Relaxed structures: P42/nmc ZrO2(101) on R-3 SbI3(0001)

2 cells of ZrO2(101) on 1 of SbI3(0001), with [010] along [1-210]; the film is strained by +3.3% and +1.8% in the plane and −2.4% along its normal. The learned potential PET-MAD placed the film on the substrate, for up to three pairs of terminations. DFT then relaxed up to 6 Å on each side of the interface, with the rest of the substrate held and the rest of the film rigid, and the same atoms of each slab alone.

The interface (18 I, 56 O, 6 Sb and 28 Zr atoms), relaxed in r2SCAN+rVV10:
108
Lattice="7.4315 0 0 -3.7157 6.4359 0 0 0 51.84" pbc="T T F"
I 1.218 2.159 6.547
I -2.451 4.308 6.546
I 1.245 6.409 6.547
Sb 0.005 0.001 8.328
Sb 0.004 4.295 8.289
I -1.205 2.13 10.073
I 2.479 4.321 10.071
I -1.262 6.42 10.077
I 4.919 0.023 13.412
I 1.276 2.164 13.412
I 4.952 4.249 13.412
Sb 3.716 2.145 15.155
Sb 0 4.291 15.216
I -1.237 2.187 16.959
I 2.44 4.271 16.959
I -1.203 6.413 16.959
I 1.203 2.129 20.245
I -2.416 4.352 20.291
I 1.31 6.383 20.263
Sb -3.703 6.433 21.88
Sb 3.743 2.118 22.174
I 2.511 4.256 23.739
I 2.491 0.134 23.916
I 6.101 2.078 23.892
O 0.572 2.69 26.115
O -1.915 4.933 26.423
O 3.781 2.398 26.528
O 1.801 5.407 26.619
Zr 3.66 4.407 27.038
Zr 1.769 1.445 27.213
Zr -0.076 4.315 27.163
Zr 5.327 1.023 27.282
O -0.019 0.433 27.643
O 3.489 0.17 27.731
O -1.461 2.869 28.053
O 1.927 3.225 28.143
O 4.016 4.61 29.011
O 0.011 4.541 29.27
O 5.438 0.739 29.385
O 1.765 0.969 29.465
Zr 3.638 6.428 29.943
Zr 3.524 0.011 29.969
Zr 5.542 3.271 30.027
Zr 1.74 3.214 30.148
O -0.077 2.335 30.61
O 3.693 2.424 30.552
O 2.04 5.089 30.89
O -1.863 5.169 30.895
O -0.015 0.191 32.025
O 3.701 0.191 32.025
O 1.851 2.913 32.343
O 5.567 2.913 32.343
Zr -0.009 2.071 32.858
Zr 3.707 2.071 32.858
Zr -1.866 5.312 32.944
Zr 1.849 5.312 32.944
O -0.01 4.467 33.462
O 3.705 4.467 33.462
O 1.85 0.753 33.778
O 5.566 0.753 33.778
O -0.014 2.272 34.913
O 3.701 2.272 34.913
O -1.865 4.994 35.231
O 1.851 4.994 35.231
Zr -0.009 4.152 35.746
Zr 3.707 4.152 35.746
Zr 1.849 0.957 35.832
Zr 5.565 0.957 35.832
O -0.01 0.113 36.35
O 3.705 0.113 36.35
O 1.85 2.835 36.666
O 5.566 2.835 36.666
O -0.015 4.353 37.801
O 3.701 4.353 37.801
O 1.851 0.639 38.119
O 5.567 0.639 38.119
Zr -0.009 6.233 38.634
Zr 3.707 6.233 38.634
Zr 1.849 3.038 38.72
Zr 5.565 3.038 38.72
O -0.01 2.194 39.238
O 3.705 2.194 39.238
O -1.866 4.916 39.554
O 1.85 4.916 39.554
O -0.008 6.407 40.69
O 3.708 6.407 40.69
O 1.849 2.711 40.991
O 5.565 2.711 40.991
Zr -0.009 1.857 41.493
Zr 3.707 1.857 41.493
Zr -1.865 5.129 41.622
Zr 1.85 5.129 41.622
O -0.007 4.255 42.145
O 3.709 4.255 42.145
O 1.851 0.57 42.441
O 5.567 0.57 42.441
O -0.006 2.055 43.525
O 3.71 2.055 43.525
O -1.863 4.728 43.807
O 1.852 4.728 43.807
Zr -0.006 3.915 44.318
Zr 3.709 3.915 44.318
Zr 1.854 0.814 44.5
Zr 5.569 0.814 44.5
O -0.005 6.285 45.01
O 3.711 6.285 45.01
O 1.855 2.659 45.295
O 5.571 2.659 45.295

The strained slab of P42/nmc ZrO2(101) alone (56 O and 28 Zr atoms), relaxed in r2SCAN+rVV10:
84
Lattice="7.4315 0 0 -3.7157 6.4359 0 0 0 33.6" pbc="T T F"
O 0.502 2.635 7.243
O 3.797 2.371 7.494
O -1.906 5.067 7.508
O 1.869 5.372 7.688
Zr 3.72 4.336 8.133
Zr -0.073 4.319 8.19
Zr 1.763 1.401 8.31
Zr 5.348 1.026 8.373
O 3.538 0.192 8.826
O -0.032 0.487 8.811
O -1.587 2.939 9.086
O 2.003 3.168 9.217
O 3.997 4.62 10.117
O 0.029 4.513 10.287
O 5.446 0.79 10.487
O 1.796 0.94 10.562
Zr 7.358 0.009 11.02
Zr 5.538 3.26 11.106
Zr -0.157 6.403 11.051
Zr 1.761 3.212 11.219
O -0.064 2.34 11.676
O 3.698 2.442 11.657
O -1.818 5.145 11.977
O 1.989 5.106 11.959
O -0.008 0.187 13.105
O 3.707 0.187 13.105
O 1.858 2.909 13.423
O 5.573 2.909 13.423
Zr -0.002 2.067 13.938
Zr 3.713 2.067 13.938
Zr -1.86 5.308 14.024
Zr 1.856 5.308 14.024
O -0.004 4.464 14.542
O 3.712 4.464 14.542
O 1.857 0.75 14.858
O 5.572 0.75 14.858
O -0.008 2.268 15.993
O 3.707 2.268 15.993
O -1.858 4.99 16.311
O 1.858 4.99 16.311
Zr -0.003 4.148 16.826
Zr 3.713 4.148 16.826
Zr 1.856 0.954 16.912
Zr 5.571 0.954 16.912
O -0.004 0.109 17.43
O 3.712 0.109 17.43
O 1.856 2.831 17.746
O 5.572 2.831 17.746
O -0.008 4.349 18.881
O 3.708 4.349 18.881
O 1.858 0.636 19.199
O 5.573 0.636 19.199
Zr -0.002 6.23 19.714
Zr 3.713 6.23 19.714
Zr 1.856 3.035 19.8
Zr 5.571 3.035 19.8
O -0.004 2.191 20.318
O 3.712 2.191 20.318
O -1.859 4.912 20.634
O 1.856 4.912 20.634
O -0.002 6.404 21.77
O 3.714 6.404 21.77
O 1.856 2.707 22.071
O 5.571 2.707 22.071
Zr -0.003 1.854 22.573
Zr 3.713 1.854 22.573
Zr -1.859 5.126 22.702
Zr 1.857 5.126 22.702
O -0.001 4.252 23.225
O 3.715 4.252 23.225
O 1.857 0.566 23.522
O 5.573 0.566 23.522
O 0 2.051 24.606
O 3.716 2.051 24.606
O -1.857 4.725 24.887
O 1.859 4.725 24.887
Zr 0 3.911 25.398
Zr 3.716 3.911 25.398
Zr 1.86 0.811 25.58
Zr 5.576 0.811 25.58
O 0.001 6.281 26.09
O 3.717 6.281 26.09
O 1.861 2.655 26.375
O 5.577 2.655 26.375
